Relaxed structures: P4/nmm NaMgAs(001) on I-42d SiO2(001)

5 cells of NaMgAs(001) on 4 of SiO2(001), with [2-10] along [100]; the film is strained by +0.1% and +0.1% in the plane and +0.1% along its normal. The learned potential PET-MAD placed the film on the substrate, for up to three pairs of terminations. DFT then relaxed up to 6 Å on each side of the interface, with the rest of the substrate held and the rest of the film rigid, and the same atoms of each slab alone.

The interface (30 As, 30 Mg, 30 Na, 80 O and 40 Si atoms), relaxed in r2SCAN+rVV10:
210
Lattice="9.7713 0 0 0 9.7713 0 0 0 51.2" pbc="T T F"
O 2.179 3.161 6.731
O 7.065 3.161 6.731
O 2.179 8.046 6.731
O 7.065 8.046 6.731
Si 2.685 4.274 7.618
Si 7.571 4.274 7.618
Si 2.685 9.159 7.618
Si 7.571 9.159 7.618
O 4.204 4.529 8.033
O 9.089 4.529 8.033
O 4.204 9.415 8.033
O 9.089 9.415 8.033
O 1.787 0.417 8.478
O 6.672 0.417 8.478
O 1.787 5.303 8.478
O 6.672 5.303 8.478
Si 0.332 0.199 9.157
Si 5.218 0.199 9.157
Si 0.332 5.085 9.157
Si 5.218 5.085 9.157
O 4.628 1.563 9.772
O 9.514 1.563 9.772
O 4.628 6.449 9.772
O 9.514 6.449 9.772
O 0.553 3.999 10.332
O 5.438 3.999 10.332
O 0.553 8.884 10.332
O 5.438 8.884 10.332
Si 0.057 2.606 10.965
Si 4.943 2.606 10.965
Si 0.057 7.492 10.965
Si 4.943 7.492 10.965
O 3.629 2.931 11.833
O 8.515 2.931 11.833
O 3.629 7.817 11.833
O 8.515 7.817 11.833
O 1.199 1.95 11.896
O 6.085 1.95 11.896
O 1.199 6.835 11.896
O 6.085 6.835 11.896
Si 2.443 2.443 12.799
Si 7.329 2.443 12.799
Si 2.443 7.329 12.799
Si 7.329 7.329 12.799
O 2.97 1.221 13.711
O 7.856 1.221 13.711
O 1.916 3.664 13.711
O 6.801 3.664 13.711
O 2.97 6.107 13.711
O 7.856 6.107 13.711
O 1.916 8.55 13.711
O 6.801 8.55 13.711
Si 2.443 0 14.623
Si 7.329 0 14.623
Si 2.443 4.886 14.623
Si 7.329 4.886 14.623
O 1.221 0.527 15.535
O 6.107 0.527 15.535
O 3.664 4.359 15.535
O 8.55 4.359 15.535
O 1.221 5.413 15.535
O 6.107 5.413 15.535
O 3.664 9.244 15.535
O 8.55 9.244 15.535
Si 0 0 16.448
Si 4.886 0 16.448
Si 0 4.886 16.448
Si 4.886 4.886 16.448
O 4.359 1.221 17.36
O 9.244 1.221 17.36
O 0.527 3.664 17.36
O 5.413 3.664 17.36
O 4.359 6.107 17.36
O 9.244 6.107 17.36
O 0.527 8.55 17.36
O 5.413 8.55 17.36
Si 0 2.443 18.272
Si 4.886 2.443 18.272
Si 0 7.329 18.272
Si 4.886 7.329 18.272
O 6.164 1.852 19.083
O 3.619 7.923 19.079
O 8.494 7.919 19.059
O 6.056 6.898 19.247
O 1.221 2.01 19.269
O 8.564 2.853 19.26
O 1.155 6.949 19.279
O 3.727 2.67 19.38
Si 2.556 7.171 20.011
Si 7.422 7.219 20.026
Si 7.328 2.255 20.111
Si 2.467 2.187 20.292
O 3.056 5.661 20.306
O 7.967 5.764 20.465
O 7.743 0.992 21.044
O 6.807 3.409 21.104
O 2.56 0.824 21.196
O 7.208 8.199 21.283
O 2.359 3.34 21.431
O 2.41 8.007 21.384
Si 2.387 4.947 21.6
Si 7.167 4.901 21.586
O 0.852 5.417 21.733
O 5.776 5.684 21.823
Si 7.327 9.589 22.078
Si 2.393 9.366 22.248
O 5.902 0.092 22.792
O 8.191 4.824 22.843
O 3.289 5.486 22.843
Si 9.693 5.513 23.079
Si 4.873 5.797 23.191
O 9.315 7.107 23.187
O 1.079 9.326 23.21
O 8.355 9.512 23.329
O 3.53 9.385 23.409
O 5.184 7.374 23.657
Si 9.555 8.545 23.878
Si 5.049 8.988 23.892
O 5.381 4.734 24.209
O 0.586 4.795 24.286
Na 9.377 2.853 24.638
Na 2.639 4.328 24.757
Na 5.595 2.731 24.901
Na 7.125 6.111 24.87
Na 2.466 9.152 25.428
As 5.478 0.002 26.088
As 9.566 8.11 26.194
As 1.76 2.118 26.454
As 7.606 3.973 26.597
As 3.68 6.076 26.593
Mg 7.55 8.964 27.646
Mg 0.714 0.231 27.894
Mg 3.633 1.151 27.892
Mg 5.628 5.049 27.93
Mg 8.584 5.962 27.873
Mg 1.748 6.982 27.923
Mg 4.636 7.952 27.943
Mg 6.643 2.154 28.027
Mg 9.582 3.08 27.975
Mg 2.705 4.094 27.962
As 8.505 1.008 29.424
As 6.706 7.106 29.38
As 2.657 8.994 29.447
As 4.66 3.002 29.491
As 0.714 5.101 29.502
Na 5.633 0.161 30.506
Na 1.725 2.116 30.506
Na 7.588 4.07 30.506
Na 3.679 6.024 30.506
Na 9.542 7.979 30.506
Na 8.565 1.139 32.416
Na 4.656 3.093 32.416
Na 0.748 5.047 32.416
Na 6.61 7.001 32.416
Na 2.702 8.956 32.416
As 5.633 0.161 33.462
As 1.725 2.116 33.462
As 7.588 4.07 33.462
As 3.679 6.024 33.462
As 9.542 7.979 33.462
Mg 0.748 0.161 35.007
Mg 3.679 1.139 35.007
Mg 6.61 2.116 35.007
Mg 9.542 3.093 35.007
Mg 2.702 4.07 35.007
Mg 5.633 5.047 35.007
Mg 8.565 6.024 35.007
Mg 1.725 7.001 35.007
Mg 4.656 7.979 35.007
Mg 7.588 8.956 35.007
As 8.565 1.139 36.551
As 4.656 3.093 36.551
As 0.748 5.047 36.551
As 6.61 7.001 36.551
As 2.702 8.956 36.551
Na 5.633 0.161 37.597
Na 1.725 2.116 37.597
Na 7.588 4.07 37.597
Na 3.679 6.024 37.597
Na 9.542 7.979 37.597
Na 8.565 1.139 39.508
Na 4.656 3.093 39.508
Na 0.748 5.047 39.508
Na 6.61 7.001 39.508
Na 2.702 8.956 39.508
As 5.625 0.16 40.522
As 1.717 2.114 40.522
As 7.58 4.068 40.522
As 3.671 6.022 40.522
As 9.534 7.977 40.522
Mg 0.735 0.161 42.049
Mg 3.67 1.137 42.049
Mg 6.597 2.115 42.049
Mg 9.533 3.091 42.049
Mg 2.689 4.069 42.049
Mg 5.624 5.045 42.049
Mg 8.552 6.023 42.049
Mg 1.715 7 42.049
Mg 4.643 7.978 42.049
Mg 7.578 8.954 42.049
As 8.553 1.136 43.602
As 4.644 3.09 43.602
As 0.735 5.044 43.602
As 6.598 6.999 43.602
As 2.69 8.953 43.602
Na 5.625 0.154 44.522
Na 1.717 2.109 44.522
Na 7.58 4.063 44.522
Na 3.671 6.017 44.522
Na 9.534 7.971 44.522

The strained slab of P4/nmm NaMgAs(001) alone (30 As, 30 Mg and 30 Na atoms), relaxed in r2SCAN+rVV10:
90
Lattice="9.7713 0 0 0 9.7713 0 0 0 33.6" pbc="T T F"
Na 8.612 1.147 7.289
Na 4.686 3.098 7.289
Na 0.799 5.056 7.293
Na 6.653 6.998 7.286
Na 2.744 8.958 7.288
As 5.676 0.161 8.204
As 1.767 2.116 8.205
As 7.633 4.07 8.205
As 3.722 6.019 8.2
As 9.584 7.977 8.206
Mg 0.79 0.16 9.76
Mg 3.723 1.137 9.758
Mg 6.653 2.115 9.758
Mg 9.585 3.093 9.761
Mg 2.744 4.069 9.762
Mg 5.676 5.046 9.758
Mg 8.607 6.025 9.761
Mg 1.768 7.002 9.758
Mg 4.699 7.978 9.756
Mg 7.629 8.956 9.758
As 8.608 1.139 11.285
As 4.7 3.093 11.285
As 0.793 5.048 11.287
As 6.653 7.001 11.284
As 2.747 8.955 11.284
Na 5.684 0.157 12.297
Na 1.775 2.112 12.297
Na 7.638 4.066 12.297
Na 3.729 6.02 12.297
Na 9.592 7.974 12.297
Na 8.615 1.135 14.208
Na 4.706 3.089 14.208
Na 0.798 5.043 14.208
Na 6.661 6.997 14.208
Na 2.752 8.952 14.208
As 5.684 0.157 15.255
As 1.775 2.112 15.255
As 7.638 4.066 15.255
As 3.729 6.02 15.255
As 9.592 7.974 15.255
Mg 0.798 0.157 16.799
Mg 3.729 1.135 16.799
Mg 6.661 2.112 16.799
Mg 9.592 3.089 16.799
Mg 2.752 4.066 16.799
Mg 5.684 5.043 16.799
Mg 8.615 6.02 16.799
Mg 1.775 6.997 16.799
Mg 4.706 7.974 16.799
Mg 7.638 8.952 16.799
As 8.615 1.135 18.343
As 4.706 3.089 18.343
As 0.798 5.043 18.343
As 6.661 6.997 18.343
As 2.752 8.952 18.343
Na 5.684 0.157 19.39
Na 1.775 2.112 19.39
Na 7.638 4.066 19.39
Na 3.729 6.02 19.39
Na 9.592 7.974 19.39
Na 8.615 1.135 21.3
Na 4.706 3.089 21.3
Na 0.798 5.043 21.3
Na 6.661 6.997 21.3
Na 2.752 8.952 21.3
As 5.676 0.156 22.314
As 1.767 2.11 22.314
As 7.63 4.064 22.314
As 3.721 6.019 22.314
As 9.584 7.973 22.314
Mg 0.785 0.157 23.841
Mg 3.72 1.133 23.841
Mg 6.647 2.111 23.841
Mg 9.583 3.087 23.841
Mg 2.739 4.065 23.841
Mg 5.674 5.041 23.841
Mg 8.602 6.019 23.841
Mg 1.766 6.995 23.841
Mg 4.693 7.974 23.841
Mg 7.628 8.95 23.841
As 8.603 1.132 25.395
As 4.694 3.086 25.395
As 0.786 5.04 25.395
As 6.649 6.995 25.395
As 2.74 8.949 25.395
Na 5.675 0.15 26.314
Na 1.767 2.105 26.314
Na 7.63 4.059 26.314
Na 3.721 6.013 26.314
Na 9.584 7.968 26.314
